Relaxed crystal structures

La4H9 (I4/mmm), relaxed in r2SCAN+rVV10:
{"group": "I4/mmm", "cell": {"a": 5.606, "c": 11.301}, "sites": [["La", "4c", 0, 0.5, 0], ["La", "4e", 0, 0, 0.2455], ["H", "2a", 0, 0, 0], ["H", "16m", 0.241, 0.241, 0.3732]]}

La2H5 (I41/amd), relaxed in r2SCAN+rVV10:
{"group": "I4_1/amd", "origin": 1, "cell": {"a": 5.573, "c": 11.291}, "sites": [["La", "8e", 0, 0, 0.2458], ["H", "4a", 0, 0, 0], ["H", "16f", 0.2693, 0.25, 0.125]]}

LaH2 (Fm-3m), relaxed in r2SCAN+rVV10:
{"group": "Fm-3m", "cell": {"a": 5.647}, "sites": [["La", "4a", 0, 0, 0], ["H", "8c", 0.25, 0.25, 0.25]]}

La3H7 (P-3m1), relaxed in r2SCAN+rVV10:
{"group": "P-3m1", "cell": {"a": 3.977, "c": 9.701}, "sites": [["La", "1b", 0, 0, 0.5], ["La", "2d", "1/3", "2/3", 0.1612], ["H", "1a", 0, 0, 0], ["H", "2c", 0, 0, 0.2522], ["H", "2d", "1/3", "2/3", 0.4122], ["H", "2d", "1/3", "2/3", 0.9043]]}

LaH (Fm-3m), relaxed in r2SCAN+rVV10:
{"group": "Fm-3m", "cell": {"a": 5.229}, "sites": [["La", "4a", 0, 0, 0], ["H", "4b", 0.5, 0.5, 0.5]]}

LaH (P42/mmc), relaxed in r2SCAN+rVV10:
{"group": "P4_2/mmc", "cell": {"a": 3.967, "c": 5.401}, "sites": [["La", "2c", 0, 0.5, 0], ["H", "2e", 0, 0, 0.25]]}

La2H3 (P-3m1), relaxed in r2SCAN+rVV10:
{"group": "P-3m1", "cell": {"a": 3.83, "c": 6.436}, "sites": [["La", "2d", "1/3", "2/3", 0.2443], ["H", "1a", 0, 0, 0], ["H", "2d", "1/3", "2/3", 0.6173]]}

La2H3 (R-3m), relaxed in r2SCAN+rVV10:
{"group": "R-3m", "cell": {"a": 3.89, "c": 19.534}, "sites": [["La", "6c", 0, 0, 0.2508], ["H", "3a", 0, 0, 0], ["H", "6c", 0, 0, 0.129]]}

La3H8 (Immm), relaxed in r2SCAN+rVV10:
{"group": "Immm", "cell": {"a": 3.966, "b": 11.902, "c": 5.53}, "sites": [["La", "2c", 0.5, 0.5, 0], ["La", "4h", 0, 0.3303, 0.5], ["H", "4g", 0, 0.3399, 0], ["H", "4j", 0.5, 0, 0.2297], ["H", "8l", 0, 0.1603, 0.2388]]}

La2H5 (P4/nmm), relaxed in r2SCAN+rVV10:
{"group": "P4/nmm", "origin": 2, "cell": {"a": 3.941, "c": 11.303}, "sites": [["La", "2c", 0.25, 0.25, 0.1242], ["La", "2c", 0.25, 0.25, 0.6279], ["H", "2c", 0.25, 0.25, 0.869], ["H", "2a", 0.75, 0.25, 0], ["H", "2b", 0.75, 0.25, 0.5], ["H", "4f", 0.75, 0.25, 0.2536]]}

La2H5 (R-3m), relaxed in r2SCAN+rVV10:
{"group": "R-3m", "cell": {"a": 3.987, "c": 40.924}, "sites": [["La", "6c", 0, 0, 0.2054], ["La", "6c", 0, 0, 0.3761], ["H", "6c", 0, 0, 0.0445], ["H", "6c", 0, 0, 0.3172], ["H", "6c", 0, 0, 0.2632], ["H", "6c", 0, 0, 0.4392], ["H", "6c", 0, 0, 0.1454]]}

La2H5 (R-3m), relaxed in r2SCAN+rVV10:
{"group": "R-3m", "cell": {"a": 3.961, "c": 38.779}, "sites": [["La", "3a", 0, 0, 0], ["La", "3b", 0, 0, 0.5], ["La", "6c", 0, 0, 0.2517], ["H", "6c", 0, 0, 0.3758], ["H", "6c", 0, 0, 0.0642], ["H", "6c", 0, 0, 0.1888], ["H", "6c", 0, 0, 0.314], ["H", "6c", 0, 0, 0.4381]]}
